Relaxed surfaces of ZrSc2Ru2AgCu (I4mm)

Miller indices refer to the conventional cell with roughly a = 3.2 Å, c = 22.1 Å. A slab's termination, or an adsorbate's site, needn't be the most stable one. Unless it was free, the lattice is the bulk crystal's, which may come from another functional.

A (001) slab (1 Ag, 1 Cu, 2 Ru, 2 Sc and 1 Zr atoms), relaxed in RPBE with the first 4 atoms held:
7
Lattice="3.306 0 0 0 3.306 0 0 0 24.4238" pbc="T T F"
Ag 0 0 6.282
Cu 1.653 1.653 7.701
Sc 0 0 9.252
Ru 1.653 1.653 10.841
Zr 0 0 12.438
Ru 1.653 1.653 14.145
Sc 0 0 15.607

A (001) slab with H added as an adsorbate (4 Ag, 4 Cu, 1 H, 8 Ru, 8 Sc and 4 Zr atoms), relaxed in RPBE with the first 16 atoms held:
29
Lattice="6.612 0 0 0 6.612 0 0 0 24.4238" pbc="T T F"
Ag 0 0 6.282
Ag 3.306 0 6.282
Ag 0 3.306 6.282
Ag 3.306 3.306 6.282
Cu 1.653 1.653 7.701
Cu 4.959 1.653 7.701
Cu 1.653 4.959 7.701
Cu 4.959 4.959 7.701
Sc 0 0 9.252
Sc 3.306 0 9.252
Sc 0 3.306 9.252
Sc 3.306 3.306 9.252
Ru 1.653 1.653 10.841
Ru 4.959 1.653 10.841
Ru 1.653 4.959 10.841
Ru 4.959 4.959 10.841
Zr 3.306 3.312 12.44
Zr 3.306 6.606 12.44
Zr 0 3.31 12.485
Zr 0 6.608 12.485
Ru 1.66 1.653 14.109
Ru 4.952 1.653 14.109
Ru 1.65 4.959 14.153
Ru 4.962 4.959 14.153
Sc 3.306 3.312 15.583
Sc 3.306 6.606 15.583
Sc 0 0.126 15.752
Sc 0 3.18 15.752
H 0 1.653 17.148

A (001) slab with H added as an adsorbate (4 Ag, 4 Cu, 1 H, 8 Ru, 8 Sc and 4 Zr atoms), relaxed in RPBE with the first 16 atoms held:
29
Lattice="6.612 0 0 0 6.612 0 0 0 24.4238" pbc="T T F"
Ag 0 0 6.282
Ag 3.306 0 6.282
Ag 0 3.306 6.282
Ag 3.306 3.306 6.282
Cu 1.653 1.653 7.701
Cu 4.959 1.653 7.701
Cu 1.653 4.959 7.701
Cu 4.959 4.959 7.701
Sc 0 0 9.252
Sc 3.306 0 9.252
Sc 0 3.306 9.252
Sc 3.306 3.306 9.252
Ru 1.653 1.653 10.841
Ru 4.959 1.653 10.841
Ru 1.653 4.959 10.841
Ru 4.959 4.959 10.841
Zr 3.308 3.308 12.445
Zr 6.61 3.308 12.445
Zr 3.308 6.61 12.445
Zr 6.61 6.61 12.445
Ru 4.959 1.653 14.148
Ru 1.653 4.959 14.148
Ru 4.959 4.959 14.146
Ru 1.653 1.653 14.179
Sc 3.33 3.33 15.629
Sc 6.588 3.33 15.629
Sc 3.33 6.588 15.629
Sc 6.588 6.588 15.629
H 1.653 1.653 15.99

A (001) slab with CO added as an adsorbate (4 Ag, 1 C, 4 Cu, 1 O, 8 Ru, 8 Sc and 4 Zr atoms), relaxed in RPBE with the first 16 atoms held:
30
Lattice="6.612 0 0 0 6.612 0 0 0 24.4238" pbc="T T F"
Ag 0 0 6.282
Ag 3.306 0 6.282
Ag 0 3.306 6.282
Ag 3.306 3.306 6.282
Cu 1.653 1.653 7.701
Cu 4.959 1.653 7.701
Cu 1.653 4.959 7.701
Cu 4.959 4.959 7.701
Sc 0 0 9.252
Sc 3.306 0 9.252
Sc 0 3.306 9.252
Sc 3.306 3.306 9.252
Ru 1.653 1.653 10.841
Ru 4.959 1.653 10.841
Ru 1.653 4.959 10.841
Ru 4.959 4.959 10.841
Zr 3.312 3.317 12.494
Zr 6.604 3.318 12.461
Zr 3.312 6.6 12.493
Zr 6.604 6.6 12.461
Ru 1.664 1.652 14.001
Ru 4.969 1.653 14.079
Ru 1.638 4.96 14.095
Ru 4.957 4.959 14.111
Sc 0.02 0.046 15.662
Sc 0.021 3.261 15.664
Sc 3.216 0.089 15.753
Sc 3.212 3.217 15.757
C 1.513 1.657 16.253
O 2.762 1.649 17.027
